Relaxed structures: P63/mmc Ti(10-10) on Pbcn CaB2O4(001)

11 cells of Ti(10-10) on 3 of CaB2O4(001), with [4-843] along [1-10]; the film is strained by +1.8% and −2.1% in the plane and +0.7% along its normal. The learned potential PET-MAD placed the film on the substrate, for up to three pairs of terminations. DFT then relaxed up to 6 Å on each side of the interface, with the rest of the substrate held and the rest of the film rigid, and the same atoms of each slab alone.

The interface (B72Ca36O144Ti110), relaxed in r2SCAN+rVV10:
362
Lattice="4.2764 11.6217 0 -12.8292 0 0 0 0 43.2" pbc="T T F"
O -11.686 0.951 6.843
O -7.409 0.951 6.843
O -3.133 0.951 6.843
B -11.281 2.208 6.817
B -7.004 2.208 6.817
B -2.728 2.208 6.817
O -9.89 2.421 6.843
O -5.614 2.421 6.843
O -1.338 2.421 6.843
O -7.753 3.383 6.845
O -3.477 3.383 6.845
O 0.8 3.383 6.845
B -9.143 3.597 6.816
B -4.867 3.597 6.816
B -0.59 3.597 6.816
O -9.549 4.854 6.837
O -5.273 4.854 6.837
O -0.996 4.854 6.837
Ca -9.45 0.091 7.582
Ca -5.174 0.091 7.582
Ca -0.898 0.091 7.582
Ca -7.315 5.715 7.579
Ca -3.038 5.715 7.579
Ca 1.238 5.715 7.579
O -7.968 8.207 7.776
O -3.692 8.207 7.776
O 0.584 8.207 7.776
O -5.831 9.221 7.78
O -1.555 9.221 7.78
O 2.722 9.221 7.78
B -9.339 8.093 8.083
B -5.063 8.093 8.083
B -0.786 8.093 8.083
B -7.202 9.335 8.086
B -2.925 9.335 8.086
B 1.351 9.335 8.086
O -9.794 6.958 8.582
O -5.518 6.958 8.582
O -1.241 6.958 8.582
O -7.659 10.467 8.588
O -3.382 10.467 8.588
O 0.894 10.467 8.588
O -9.534 1.006 9.654
O -5.257 1.006 9.654
O -0.981 1.006 9.654
O -7.395 4.804 9.653
O -3.119 4.804 9.653
O 1.158 4.804 9.653
B -9.965 2.239 9.876
B -5.688 2.239 9.876
B -1.412 2.239 9.876
B -7.827 3.57 9.874
B -3.55 3.57 9.874
B 0.726 3.57 9.874
O -11.346 2.417 10.016
O -7.07 2.417 10.016
O -2.793 2.417 10.016
O -9.208 3.392 10.016
O -4.931 3.392 10.016
O -0.655 3.392 10.016
Ca -9.704 5.844 10.605
Ca -5.428 5.844 10.605
Ca -1.151 5.844 10.605
Ca -7.567 11.585 10.608
Ca -3.291 11.585 10.608
Ca 0.985 11.585 10.608
O -9.223 8.224 11.302
O -4.947 8.224 11.302
O -0.67 8.224 11.302
O -7.085 9.208 11.307
O -2.809 9.208 11.307
O 1.468 9.208 11.307
B -7.839 8.051 11.407
B -3.563 8.051 11.407
B 0.714 8.051 11.407
B -5.701 9.381 11.407
B -1.425 9.381 11.407
B 2.852 9.381 11.407
O -7.402 6.813 11.566
O -3.126 6.813 11.566
O 1.151 6.813 11.566
O -5.264 10.62 11.566
O -0.988 10.62 11.566
O 3.289 10.62 11.566
O -11.842 1.002 12.705
O -7.565 1.002 12.705
O -3.289 1.002 12.705
O -9.704 4.809 12.705
O -5.427 4.809 12.705
O -1.151 4.809 12.705
B -11.406 2.235 12.906
B -7.13 2.235 12.906
B -2.853 2.235 12.906
B -9.268 3.575 12.906
B -4.992 3.575 12.906
B -0.715 3.575 12.906
O -10.02 2.413 13.038
O -5.743 2.413 13.038
O -1.467 2.413 13.038
O -7.882 3.398 13.038
O -3.605 3.398 13.038
O 0.671 3.398 13.038
Ca -9.528 0 13.662
Ca -5.252 0 13.662
Ca -0.975 0 13.662
Ca -7.39 5.811 13.662
Ca -3.114 5.811 13.662
Ca 1.163 5.811 13.662
O -7.882 8.224 14.285
O -3.605 8.224 14.285
O 0.671 8.224 14.285
O -5.743 9.209 14.285
O -1.467 9.209 14.285
O 2.809 9.209 14.285
B -9.268 8.046 14.417
B -4.992 8.046 14.417
B -0.715 8.046 14.417
B -7.13 9.386 14.417
B -2.853 9.386 14.417
B 1.423 9.386 14.417
O -9.704 6.813 14.618
O -5.427 6.813 14.618
O -1.151 6.813 14.618
O -7.565 10.62 14.618
O -3.289 10.62 14.618
O 0.987 10.62 14.618
O -9.54 1.002 15.757
O -5.264 1.002 15.757
O -0.988 1.002 15.757
O -7.402 4.809 15.757
O -3.126 4.809 15.757
O 1.151 4.809 15.757
B -9.976 2.235 15.959
B -5.699 2.235 15.959
B -1.423 2.235 15.959
B -7.838 3.575 15.959
B -3.561 3.575 15.959
B 0.715 3.575 15.959
O -11.362 2.413 16.09
O -7.086 2.413 16.09
O -2.809 2.413 16.09
O -9.224 3.398 16.09
O -4.948 3.398 16.09
O -0.671 3.398 16.09
Ca -11.854 0 16.713
Ca -7.577 0 16.713
Ca -3.301 0 16.713
Ca -9.716 5.811 16.713
Ca -5.439 5.811 16.713
Ca -1.163 5.811 16.713
O -9.224 8.224 17.337
O -4.948 8.224 17.337
O -0.671 8.224 17.337
O -7.086 9.209 17.337
O -2.809 9.209 17.337
O 1.467 9.209 17.337
B -7.838 8.046 17.468
B -3.561 8.046 17.468
B 0.715 8.046 17.468
B -5.699 9.386 17.468
B -1.423 9.386 17.468
B 2.853 9.386 17.468
O -7.402 6.813 17.67
O -3.126 6.813 17.67
O 1.151 6.813 17.67
O -5.264 10.62 17.67
O -0.988 10.62 17.67
O 3.289 10.62 17.67
O -11.846 1.004 18.816
O -7.62 1.011 18.835
O -3.294 0.976 18.824
O -9.675 4.797 18.814
O -5.446 4.824 18.836
O -1.181 4.788 18.777
B -11.418 2.239 19.022
B -7.152 2.232 19.039
B -2.873 2.221 18.987
O -5.767 2.409 18.985
B -5.018 3.569 18.955
B -0.735 3.56 18.977
O -1.487 2.4 19.113
O -3.631 3.384 19.073
O 0.653 3.4 19.094
B -9.269 3.567 19.094
O -10.039 2.42 19.218
O -7.89 3.387 19.319
Ca -7.425 5.834 19.747
Ca -3.131 5.785 19.703
Ca 1.153 5.804 19.742
Ca 3.244 11.599 19.73
Ca -9.552 0.001 19.801
Ca -0.979 11.601 19.791
O -7.942 8.184 20.291
O 0.606 8.226 20.346
O -5.801 9.144 20.349
O -1.56 9.191 20.324
O 2.756 9.157 20.412
B -0.779 8.055 20.483
O -3.679 8.158 20.495
B -7.181 9.334 20.456
O -1.195 6.8 20.611
B -9.312 8.003 20.564
B -5.066 7.998 20.619
B -2.936 9.342 20.56
B 1.378 9.355 20.559
O -7.606 10.58 20.631
O -9.729 6.75 20.759
O -3.389 10.572 20.766
O 0.96 10.59 20.815
O -5.539 6.781 20.897
O -5.556 1.165 21.671
O -1.055 0.971 21.823
O 1.169 4.71 21.793
O -3.143 4.759 21.779
B -1.491 2.212 22.016
B -3.624 3.532 21.995
O -9.538 0.994 22.087
O -2.886 2.368 22.122
O -0.713 3.36 22.081
O -5.012 3.467 22.142
B 0.687 3.504 22.065
B -5.864 2.351 22.172
O -11.389 2.361 22.277
B -10.006 2.173 22.51
Ca -11.946 0 22.633
Ca -1.198 5.77 22.598
O -7.118 2.528 22.716
Ca -7.472 0.135 22.754
Ca -5.032 5.749 22.906
Ca -10.008 5.882 22.936
Ca 1.207 11.441 22.933
O -8.951 8.189 22.954
O -9.352 3.22 23.196
O -7.595 4.908 23.174
O -0.687 8.592 23.178
B -7.844 3.532 23.432
O -6.919 9.412 23.419
O -2.916 9.382 23.515
O 0.696 6.695 23.627
O -2.961 6.872 23.62
O 1.638 8.943 23.635
O 3.373 10.499 23.589
O -1.089 10.938 23.637
O -4.953 8.192 23.687
B -7.744 8.308 23.651
B 3.072 9.117 23.744
B 0.447 8.086 23.837
B -1.481 9.564 23.843
B -3.522 8.111 23.871
B -5.727 9.313 24.267
O -7.332 7.269 24.472
O -5.06 10.509 24.75
Ti -7.484 5.244 25.15
Ti -9.426 3.151 25.34
Ti 0.25 6.341 25.49
Ti 3.791 10.659 25.494
Ti -1.253 11.427 25.486
Ti -4.052 2.302 25.614
Ti -2.697 6.724 25.628
Ti -5.565 7.451 25.637
Ti -3.297 9.62 25.588
Ti -2.026 4.134 25.686
Ti 1.763 8.694 25.706
Ti -11.579 1.328 25.816
Ti -6.781 2.57 26.137
Ti -8.406 7.932 26.203
Ti -8.683 0.532 26.294
Ti -1.294 1.579 26.447
Ti -4.83 4.839 26.429
Ti -0.833 8.795 26.39
Ti -6.23 9.966 26.429
Ti 0.725 3.839 26.523
Ti -10.074 5.784 26.559
Ti 1.149 11.201 26.65
Ti -8.312 4.213 27.933
Ti -12.304 0.004 28.023
Ti -10.313 2.221 27.959
Ti -1.069 5.429 27.973
Ti -6.575 6.384 27.974
Ti -4.356 8.441 27.952
Ti -2.521 10.692 28.027
Ti -4.928 1.194 28.056
Ti -2.952 3.195 28.061
Ti 0.992 7.418 28.105
Ti 2.927 9.575 28.132
Ti -3.771 5.831 28.832
Ti -5.274 11.121 28.843
Ti -7.655 1.632 28.872
Ti -0.192 2.672 28.857
Ti -5.668 3.762 28.883
Ti -9.172 6.885 28.942
Ti -1.77 8.003 28.898
Ti -7.146 8.989 28.88
Ti 0.164 10.081 28.883
Ti -2.168 0.584 28.997
Ti 1.707 4.8 28.958
Ti -5.854 0.049 30.552
Ti -11.297 1.105 30.552
Ti -3.91 2.162 30.552
Ti -9.353 3.219 30.552
Ti -1.967 4.275 30.552
Ti -7.409 5.331 30.552
Ti -0.023 6.388 30.552
Ti -5.465 7.445 30.552
Ti 1.921 8.501 30.552
Ti -3.522 9.558 30.552
Ti 3.865 10.614 30.552
Ti -8.574 0.579 31.452
Ti -1.188 1.636 31.452
Ti -6.63 2.692 31.452
Ti 0.756 3.749 31.452
Ti -4.687 4.805 31.452
Ti -10.129 5.862 31.452
Ti -2.743 6.918 31.452
Ti -8.185 7.975 31.452
Ti -0.799 9.031 31.452
Ti -6.242 10.088 31.452
Ti 1.145 11.144 31.452
Ti -12.272 0.053 33.102
Ti -4.886 1.11 33.102
Ti -10.328 2.167 33.102
Ti -2.942 3.223 33.102
Ti -8.384 4.279 33.102
Ti -0.998 5.336 33.102
Ti -6.441 6.393 33.102
Ti 0.946 7.449 33.102
Ti -4.497 8.506 33.102
Ti 2.89 9.562 33.102
Ti -2.553 10.619 33.102
Ti -2.163 0.584 33.983
Ti -7.606 1.64 33.983
Ti -0.219 2.696 33.983
Ti -5.662 3.753 33.983
Ti 1.725 4.81 33.983
Ti -3.718 5.866 33.983
Ti -9.161 6.923 33.983
Ti -1.774 7.979 33.983
Ti -7.217 9.036 33.983
Ti 0.17 10.092 33.983
Ti -5.273 11.149 33.983
Ti -5.865 0.04 35.522
Ti -11.308 1.096 35.522
Ti -3.921 2.153 35.522
Ti -9.364 3.209 35.522
Ti -1.977 4.266 35.522
Ti -7.42 5.322 35.522
Ti -0.034 6.379 35.522
Ti -5.476 7.436 35.522
Ti 1.91 8.492 35.522
Ti -3.532 9.549 35.522
Ti 3.854 10.605 35.522
Ti -8.587 0.578 36.369
Ti -1.2 1.635 36.369
Ti -6.643 2.691 36.369
Ti 0.743 3.748 36.369
Ti -4.699 4.804 36.369
Ti -10.142 5.861 36.369
Ti -2.755 6.917 36.369
Ti -8.198 7.974 36.369
Ti -0.812 9.03 36.369
Ti -6.254 10.087 36.369
Ti 1.132 11.143 36.369

The strained slab of P63/mmc Ti(10-10) alone (Ti110), relaxed in r2SCAN+rVV10:
110
Lattice="4.2764 11.6217 0 -12.8292 0 0 0 0 24" pbc="T T F"
Ti -5.87 0.114 6.582
Ti -11.313 1.171 6.582
Ti -3.926 2.227 6.582
Ti -9.369 3.284 6.582
Ti -1.982 4.34 6.582
Ti -7.425 5.397 6.582
Ti -0.038 6.453 6.582
Ti -5.481 7.51 6.582
Ti 1.905 8.566 6.582
Ti -3.537 9.623 6.582
Ti 3.849 10.68 6.582
Ti -8.586 0.639 7.435
Ti -1.199 1.695 7.435
Ti -6.642 2.752 7.435
Ti 0.745 3.808 7.435
Ti -4.698 4.865 7.435
Ti -10.141 5.921 7.435
Ti -2.754 6.978 7.435
Ti -8.197 8.034 7.435
Ti -0.81 9.091 7.435
Ti -6.253 10.147 7.435
Ti 1.133 11.204 7.435
Ti -12.279 0.109 8.985
Ti -4.893 1.166 8.985
Ti -10.335 2.223 8.985
Ti -2.949 3.279 8.985
Ti -8.392 4.336 8.985
Ti -1.005 5.392 8.985
Ti -6.448 6.449 8.985
Ti 0.939 7.505 8.985
Ti -4.504 8.562 8.985
Ti 2.883 9.618 8.985
Ti -2.56 10.675 8.985
Ti -2.17 0.638 9.902
Ti -7.612 1.694 9.902
Ti -0.226 2.751 9.902
Ti -5.668 3.807 9.902
Ti 1.718 4.864 9.902
Ti -3.725 5.92 9.902
Ti -9.167 6.977 9.902
Ti -1.781 8.033 9.902
Ti -7.224 9.09 9.902
Ti 0.163 10.146 9.902
Ti -5.28 11.203 9.902
Ti -5.865 0.108 11.547
Ti -11.307 1.165 11.547
Ti -3.921 2.221 11.547
Ti -9.364 3.278 11.547
Ti -1.977 4.334 11.547
Ti -7.42 5.391 11.547
Ti -0.033 6.447 11.547
Ti -5.476 7.504 11.547
Ti 1.911 8.56 11.547
Ti -3.532 9.617 11.547
Ti 3.854 10.673 11.547
Ti -8.585 0.638 12.447
Ti -1.198 1.695 12.447
Ti -6.641 2.751 12.447
Ti 0.746 3.808 12.447
Ti -4.697 4.864 12.447
Ti -10.14 5.921 12.447
Ti -2.753 6.978 12.447
Ti -8.196 8.034 12.447
Ti -0.809 9.09 12.447
Ti -6.252 10.147 12.447
Ti 1.135 11.203 12.447
Ti -12.283 0.113 14.096
Ti -4.896 1.169 14.096
Ti -10.339 2.226 14.096
Ti -2.952 3.282 14.096
Ti -8.395 4.339 14.096
Ti -1.008 5.395 14.096
Ti -6.451 6.452 14.096
Ti 0.935 7.508 14.096
Ti -4.507 8.565 14.096
Ti 2.879 9.621 14.096
Ti -2.563 10.678 14.096
Ti -2.174 0.643 14.978
Ti -7.616 1.699 14.978
Ti -0.23 2.756 14.978
Ti -5.672 3.812 14.978
Ti 1.714 4.869 14.978
Ti -3.729 5.925 14.978
Ti -9.171 6.982 14.978
Ti -1.785 8.038 14.978
Ti -7.227 9.095 14.978
Ti 0.159 10.151 14.978
Ti -5.284 11.208 14.978
Ti -5.875 0.099 16.516
Ti -11.318 1.156 16.516
Ti -3.932 2.212 16.516
Ti -9.374 3.269 16.516
Ti -1.988 4.325 16.516
Ti -7.431 5.382 16.516
Ti -0.044 6.438 16.516
Ti -5.487 7.495 16.516
Ti 1.9 8.551 16.516
Ti -3.543 9.608 16.516
Ti 3.844 10.664 16.516
Ti -8.597 0.637 17.363
Ti -1.211 1.694 17.363
Ti -6.653 2.75 17.363
Ti 0.733 3.807 17.363
Ti -4.71 4.863 17.363
Ti -10.152 5.92 17.363
Ti -2.766 6.976 17.363
Ti -8.209 8.033 17.363
Ti -0.822 9.089 17.363
Ti -6.265 10.146 17.363
Ti 1.122 11.203 17.363
